Relaxed surfaces of Cu2InGaTe4 (I-4)

Miller indices refer to the conventional cell with roughly a = 6.2 Å, c = 12.3 Å. A slab's termination, or an adsorbate's site, needn't be the most stable one. Unless it was free, the lattice is the bulk crystal's, which may come from another functional.

A (100) slab (8 Cu, 4 Ga, 4 In and 16 Te atoms), relaxed in r2SCAN+rVV10:
32
Lattice="6.0963 0 0 0 12.2017 0 0 0 26.3828" pbc="T T F"
Te 3.971 1.144 7.26
Te 1.89 11.38 7.279
In 1.349 4.744 8.542
Cu 5.924 0.149 8.625
Cu 3.27 2.75 9.039
Ga 2.72 9.753 9.107
Te 1.453 7.718 9.964
Te 4.598 4.639 10.089
Te 1.238 1.686 10.18
Te 4.84 10.703 10.239
Cu 2.976 6.214 11.421
In 3.063 0.152 11.729
Cu 0.195 9.154 11.709
Ga 5.916 3.193 11.826
Te 4.519 7.73 12.881
Te 1.651 4.646 13.053
Te 1.397 10.747 13.33
Te 4.625 1.629 13.502
Ga 3.228 9.294 14.557
Cu 2.853 3.053 14.674
In 6.081 6.253 14.654
Cu 0.072 0.113 14.962
Te 4.304 4.602 16.144
Te 1.811 7.787 16.202
Te 4.546 10.74 16.294
Te 1.595 1.617 16.419
Ga 0.328 3.652 17.276
Cu 5.875 8.85 17.344
Cu 3.22 6.25 17.758
In 1.699 10.845 17.841
Te 1.159 5.28 19.104
Te 5.173 7.244 19.122
